Relaxed structures from a DFT study of N2 adsorbed on bare Co(0001)

They can include metastable forms and reference structures, such as a clean host or a free molecule. Learned potentials proposed many of the starting structures, and made any amorphous part.

A slab (Co64N2, net moment 115.2 μB), relaxed in r2SCAN+rVV10 with the first 32 atoms held:
66
Lattice="9.8533 0 0 -4.9267 8.5332 0 0 0 23" pbc="T T F"
Co 0 1.422 5
Co 2.463 1.422 5
Co 4.927 1.422 5
Co 7.39 1.422 5
Co -1.232 3.555 5
Co 1.232 3.555 5
Co 3.695 3.555 5
Co 6.158 3.555 5
Co -2.463 5.689 5
Co 0 5.689 5
Co 2.463 5.689 5
Co 4.927 5.689 5
Co -3.695 7.822 5
Co -1.232 7.822 5
Co 1.232 7.822 5
Co 3.695 7.822 5
Co 1.232 0.711 7.001
Co 3.695 0.711 7.001
Co 6.158 0.711 7.001
Co 8.622 0.711 7.001
Co 0 2.844 7.001
Co 2.463 2.844 7.001
Co 4.927 2.844 7.001
Co 7.39 2.844 7.001
Co -1.232 4.978 7.001
Co 1.232 4.978 7.001
Co 3.695 4.978 7.001
Co 6.158 4.978 7.001
Co -2.463 7.111 7.001
Co 0 7.111 7.001
Co 2.463 7.111 7.001
Co 4.927 7.111 7.001
Co -0.039 1.447 9.054
Co 2.441 1.435 9.092
Co 4.867 1.435 9.095
Co 7.346 1.447 9.055
Co -1.272 3.579 9.066
Co 1.191 3.577 9.055
Co 3.654 3.584 9.055
Co 6.118 3.576 9.053
Co -2.502 5.714 9.053
Co -0.044 5.715 9.055
Co 2.422 5.713 9.06
Co 4.885 5.712 9.059
Co -3.741 7.843 9.054
Co 1.193 7.843 9.057
Co 3.653 7.846 9.06
Co -1.273 7.867 9.095
Co 1.181 0.728 10.974
Co 6.137 0.729 10.977
Co 8.586 0.73 10.982
Co -0.036 2.865 10.986
Co 2.424 2.879 10.975
Co 4.898 2.88 10.977
Co 7.355 2.865 10.987
Co -1.267 4.998 10.987
Co 1.197 4.998 10.982
Co 3.66 5 10.984
Co 6.122 4.998 10.981
Co -2.509 7.118 10.976
Co -0.026 7.119 10.977
Co 2.43 7.13 10.984
Co 4.89 7.13 10.984
Co 3.658 0.732 11.202
N 3.64 0.744 13.041
N 3.622 0.752 14.151

A slab (Co64N2, net moment 115.2 μB), relaxed in r2SCAN+rVV10 with the first 32 atoms held:
66
Lattice="9.8533 0 0 -4.9267 8.5332 0 0 0 23" pbc="T T F"
Co 0 1.422 5
Co 2.463 1.422 5
Co 4.927 1.422 5
Co 7.39 1.422 5
Co -1.232 3.555 5
Co 1.232 3.555 5
Co 3.695 3.555 5
Co 6.158 3.555 5
Co -2.463 5.689 5
Co 0 5.689 5
Co 2.463 5.689 5
Co 4.927 5.689 5
Co -3.695 7.822 5
Co -1.232 7.822 5
Co 1.232 7.822 5
Co 3.695 7.822 5
Co 1.232 0.711 7.001
Co 3.695 0.711 7.001
Co 6.158 0.711 7.001
Co 8.622 0.711 7.001
Co 0 2.844 7.001
Co 2.463 2.844 7.001
Co 4.927 2.844 7.001
Co 7.39 2.844 7.001
Co -1.232 4.978 7.001
Co 1.232 4.978 7.001
Co 3.695 4.978 7.001
Co 6.158 4.978 7.001
Co -2.463 7.111 7.001
Co 0 7.111 7.001
Co 2.463 7.111 7.001
Co 4.927 7.111 7.001
Co -0.038 1.448 9.053
Co 2.419 1.448 9.055
Co 4.885 1.447 9.06
Co 7.348 1.447 9.058
Co -1.277 3.577 9.054
Co 1.19 3.602 9.095
Co 3.657 3.578 9.056
Co 6.117 3.58 9.059
Co -2.502 5.714 9.054
Co -0.022 5.702 9.091
Co 2.403 5.702 9.095
Co 4.883 5.715 9.055
Co -3.736 7.846 9.066
Co -1.272 7.844 9.054
Co 3.654 7.843 9.053
Co 1.191 7.852 9.054
Co 1.197 0.732 10.986
Co 3.662 0.732 10.982
Co 6.124 0.734 10.984
Co 8.586 0.732 10.981
Co -0.045 2.851 10.976
Co 2.438 2.853 10.976
Co 4.894 2.864 10.983
Co 7.354 2.864 10.983
Co -1.281 4.995 10.975
Co 3.676 4.996 10.976
Co 6.124 4.997 10.982
Co -2.498 7.132 10.986
Co -0.039 7.146 10.975
Co 2.435 7.147 10.977
Co 4.892 7.132 10.986
Co 1.197 4.999 11.202
N 1.198 5 13.041
N 1.2 5.003 14.151

A slab (Co64N2, net moment 115.2 μB), relaxed in r2SCAN+rVV10 with the first 32 atoms held:
66
Lattice="9.8533 0 0 -4.9267 8.5332 0 0 0 23" pbc="T T F"
Co 0 1.422 5
Co 2.463 1.422 5
Co 4.927 1.422 5
Co 7.39 1.422 5
Co -1.232 3.555 5
Co 1.232 3.555 5
Co 3.695 3.555 5
Co 6.158 3.555 5
Co -2.463 5.689 5
Co 0 5.689 5
Co 2.463 5.689 5
Co 4.927 5.689 5
Co -3.695 7.822 5
Co -1.232 7.822 5
Co 1.232 7.822 5
Co 3.695 7.822 5
Co 1.232 0.711 7.001
Co 3.695 0.711 7.001
Co 6.158 0.711 7.001
Co 8.622 0.711 7.001
Co 0 2.844 7.001
Co 2.463 2.844 7.001
Co 4.927 2.844 7.001
Co 7.39 2.844 7.001
Co -1.232 4.978 7.001
Co 1.232 4.978 7.001
Co 3.695 4.978 7.001
Co 6.158 4.978 7.001
Co -2.463 7.111 7.001
Co 0 7.111 7.001
Co 2.463 7.111 7.001
Co 4.927 7.111 7.001
Co -0.06 1.435 9.095
Co 2.419 1.448 9.055
Co 4.888 1.447 9.054
Co 7.368 1.435 9.091
Co -1.273 3.585 9.054
Co 1.191 3.576 9.053
Co 3.654 3.579 9.065
Co 6.118 3.577 9.054
Co -2.505 5.713 9.06
Co -0.042 5.713 9.058
Co 2.425 5.714 9.053
Co 4.883 5.715 9.055
Co -3.733 7.844 9.056
Co -1.274 7.846 9.06
Co 1.186 7.843 9.054
Co 3.653 7.868 9.095
Co 1.212 0.729 10.976
Co 3.66 0.73 10.982
Co 6.109 0.728 10.975
Co -0.028 2.88 10.977
Co 2.429 2.865 10.986
Co 4.892 2.865 10.986
Co 7.351 2.879 10.974
Co -1.266 5 10.984
Co 1.196 4.998 10.981
Co 3.66 4.998 10.986
Co 6.125 4.998 10.982
Co -2.496 7.13 10.983
Co -0.036 7.13 10.984
Co 2.418 7.117 10.977
Co 4.901 7.119 10.976
Co 8.586 0.731 11.201
N 8.583 0.729 13.04
N 8.58 0.727 14.151

A slab (Co64N2, net moment 115.3 μB), relaxed in r2SCAN+rVV10 with the first 32 atoms held:
66
Lattice="9.8533 0 0 -4.9267 8.5332 0 0 0 23" pbc="T T F"
Co 0 1.422 5
Co 2.463 1.422 5
Co 4.927 1.422 5
Co 7.39 1.422 5
Co -1.232 3.555 5
Co 1.232 3.555 5
Co 3.695 3.555 5
Co 6.158 3.555 5
Co -2.463 5.689 5
Co 0 5.689 5
Co 2.463 5.689 5
Co 4.927 5.689 5
Co -3.695 7.822 5
Co -1.232 7.822 5
Co 1.232 7.822 5
Co 3.695 7.822 5
Co 1.232 0.711 7.001
Co 3.695 0.711 7.001
Co 6.158 0.711 7.001
Co 8.622 0.711 7.001
Co 0 2.844 7.001
Co 2.463 2.844 7.001
Co 4.927 2.844 7.001
Co 7.39 2.844 7.001
Co -1.232 4.978 7.001
Co 1.232 4.978 7.001
Co 3.695 4.978 7.001
Co 6.158 4.978 7.001
Co -2.463 7.111 7.001
Co 0 7.111 7.001
Co 2.463 7.111 7.001
Co 4.927 7.111 7.001
Co -0.04 1.446 9.062
Co 2.423 1.446 9.062
Co 4.886 1.446 9.062
Co 7.349 1.445 9.062
Co -1.272 3.578 9.061
Co 1.191 3.579 9.062
Co 3.654 3.579 9.061
Co 6.118 3.58 9.065
Co -2.505 5.711 9.064
Co -0.04 5.712 9.061
Co 2.423 5.712 9.062
Co 4.888 5.711 9.065
Co -3.736 7.846 9.06
Co -1.272 7.846 9.061
Co 1.191 7.845 9.063
Co 3.654 7.846 9.061
Co 1.198 0.73 10.989
Co 3.661 0.73 10.989
Co 6.125 0.73 10.99
Co 8.588 0.731 10.989
Co -0.034 2.864 10.989
Co 2.429 2.864 10.989
Co 4.891 2.862 10.987
Co 7.357 2.862 10.987
Co -1.263 4.997 10.986
Co 1.198 4.997 10.989
Co 3.659 4.998 10.987
Co 6.125 4.997 11
Co -2.496 7.133 10.986
Co -0.034 7.13 10.99
Co 2.429 7.131 10.99
Co 4.891 7.133 10.986
N 6.352 5.348 14.239
N -3.015 6.102 14.864

A slab (Co64N2, net moment 103.3 μB), relaxed in rev-vdW-DF2 with the first 32 atoms held:
66
Lattice="9.8918 0 0 -4.9459 8.5665 0 0 0 23.0897" pbc="T T F"
Co 0 1.428 5.019
Co 2.473 1.428 5.019
Co 4.946 1.428 5.019
Co 7.419 1.428 5.019
Co -1.237 3.569 5.019
Co 1.237 3.569 5.019
Co 3.709 3.569 5.019
Co 6.182 3.569 5.019
Co -2.473 5.711 5.019
Co 0 5.711 5.019
Co 2.473 5.711 5.019
Co 4.946 5.711 5.019
Co -3.709 7.853 5.019
Co -1.237 7.853 5.019
Co 1.237 7.853 5.019
Co 3.709 7.853 5.019
Co 1.237 0.714 7.028
Co 3.709 0.714 7.028
Co 6.182 0.714 7.028
Co 8.656 0.714 7.028
Co 0 2.855 7.028
Co 2.473 2.855 7.028
Co 4.946 2.855 7.028
Co 7.419 2.855 7.028
Co -1.237 4.997 7.028
Co 1.237 4.997 7.028
Co 3.709 4.997 7.028
Co 6.182 4.997 7.028
Co -2.473 7.139 7.028
Co 0 7.139 7.028
Co 2.473 7.139 7.028
Co 4.946 7.139 7.028
Co 0.012 1.423 9.066
Co 2.482 1.422 9.065
Co 4.957 1.421 9.066
Co 7.43 1.421 9.066
Co -1.227 3.562 9.061
Co 1.248 3.582 9.084
Co 3.723 3.561 9.06
Co 6.194 3.563 9.065
Co -2.46 5.707 9.067
Co 0.026 5.696 9.085
Co 2.468 5.695 9.084
Co 4.956 5.706 9.065
Co -3.699 7.846 9.07
Co -1.226 7.843 9.067
Co 1.247 7.848 9.061
Co 3.72 7.845 9.066
Co 1.244 0.707 11.012
Co 3.719 0.71 11.011
Co 6.191 0.712 11.008
Co 8.663 0.71 11.01
Co -0.001 2.836 10.998
Co 2.492 2.835 10.998
Co 4.957 2.849 11.009
Co 7.425 2.849 11.008
Co -1.248 4.992 10.999
Co 3.737 4.991 10.998
Co 6.19 4.991 11.011
Co -2.467 7.135 11.014
Co 2.489 7.15 10.998
Co 4.956 7.135 11.012
Co -0.001 7.151 10.999
Co 1.243 4.993 11.171
N 1.244 4.993 12.984
N 1.242 4.995 14.104

A slab (Co64N2, net moment 105.4 μB), relaxed in vdW-DF2 with the first 32 atoms held:
66
Lattice="10.2031 0 0 -5.1016 8.8362 0 0 0 23.8165" pbc="T T F"
Co 0 1.472 5.178
Co 2.55 1.472 5.178
Co 5.102 1.472 5.178
Co 7.652 1.472 5.178
Co -1.276 3.681 5.178
Co 1.276 3.681 5.178
Co 3.826 3.681 5.178
Co 6.377 3.681 5.178
Co -2.55 5.891 5.178
Co 0 5.891 5.178
Co 2.55 5.891 5.178
Co 5.102 5.891 5.178
Co -3.826 8.1 5.178
Co -1.276 8.1 5.178
Co 1.276 8.1 5.178
Co 3.826 8.1 5.178
Co 1.276 0.736 7.25
Co 3.826 0.736 7.25
Co 6.377 0.736 7.25
Co 8.928 0.736 7.25
Co 0 2.945 7.25
Co 2.55 2.945 7.25
Co 5.102 2.945 7.25
Co 7.652 2.945 7.25
Co -1.276 5.155 7.25
Co 1.276 5.155 7.25
Co 3.826 5.155 7.25
Co 6.377 5.155 7.25
Co -2.55 7.363 7.25
Co 0 7.363 7.25
Co 2.55 7.363 7.25
Co 5.102 7.363 7.25
Co -1.266 3.673 9.349
Co 3.842 3.672 9.348
Co 1.287 8.095 9.349
Co 0.015 1.466 9.351
Co 2.561 1.465 9.351
Co 5.114 1.465 9.354
Co 7.665 1.465 9.354
Co 1.289 3.699 9.383
Co 6.39 3.675 9.354
Co -2.536 5.887 9.353
Co 0.033 5.871 9.384
Co 2.542 5.87 9.383
Co 5.113 5.886 9.351
Co -3.814 8.093 9.361
Co -1.264 8.089 9.353
Co 3.839 8.09 9.351
Co -0.003 2.922 11.339
Co 2.574 2.92 11.339
Co -1.29 5.148 11.341
Co 3.86 5.146 11.339
Co -0.002 7.379 11.341
Co 2.57 7.377 11.339
Co 1.285 0.729 11.356
Co 3.836 0.731 11.355
Co 6.387 0.733 11.353
Co 8.937 0.731 11.354
Co 5.114 2.938 11.354
Co 7.66 2.938 11.353
Co 6.386 5.148 11.355
Co -2.543 7.359 11.359
Co 5.112 7.359 11.356
Co 1.283 5.15 11.566
N 1.289 5.146 13.458
N 1.294 5.143 14.576

A slab (Co64N2, net moment 108 μB), relaxed in RPBE with the first 32 atoms held:
66
Lattice="10.0524 0 0 -5.0262 8.7056 0 0 0 23.4646" pbc="T T F"
Co 0 1.451 5.101
Co 2.513 1.451 5.101
Co 5.027 1.451 5.101
Co 7.539 1.451 5.101
Co -1.257 3.627 5.101
Co 1.257 3.627 5.101
Co 3.77 3.627 5.101
Co 6.282 3.627 5.101
Co -2.513 5.804 5.101
Co 0 5.804 5.101
Co 2.513 5.804 5.101
Co 5.026 5.804 5.101
Co -3.77 7.98 5.101
Co -1.257 7.98 5.101
Co 1.257 7.98 5.101
Co 3.77 7.98 5.101
Co 1.257 0.725 7.142
Co 3.77 0.725 7.142
Co 6.282 0.725 7.142
Co 8.796 0.725 7.142
Co 0 2.901 7.142
Co 2.513 2.901 7.142
Co 5.027 2.901 7.142
Co 7.539 2.901 7.142
Co -1.257 5.079 7.142
Co 1.257 5.079 7.142
Co 3.77 5.079 7.142
Co 6.282 5.079 7.142
Co -2.513 7.255 7.142
Co 0 7.255 7.142
Co 2.513 7.255 7.142
Co 5.027 7.255 7.142
Co 0.003 1.452 9.217
Co 2.511 1.452 9.218
Co 5.027 1.45 9.22
Co 7.539 1.451 9.219
Co -1.258 3.626 9.216
Co 1.258 3.648 9.248
Co 3.773 3.625 9.216
Co 6.283 3.627 9.22
Co -2.51 5.805 9.219
Co 0.019 5.793 9.248
Co 2.495 5.792 9.248
Co 5.025 5.805 9.218
Co -3.769 7.98 9.225
Co -1.256 7.977 9.219
Co 1.257 7.982 9.216
Co 3.77 7.977 9.217
Co 1.256 0.724 11.188
Co 3.77 0.727 11.188
Co 6.283 0.728 11.185
Co 8.795 0.726 11.185
Co -0.011 2.887 11.176
Co 2.525 2.886 11.177
Co 5.029 2.9 11.187
Co 7.537 2.9 11.185
Co -1.278 5.077 11.177
Co 3.789 5.076 11.177
Co 6.282 5.077 11.188
Co -2.515 7.256 11.191
Co -0.009 7.274 11.177
Co 2.521 7.272 11.176
Co 5.027 7.255 11.188
Co 1.254 5.08 11.387
N 1.246 5.087 13.231
N 1.237 5.094 14.356
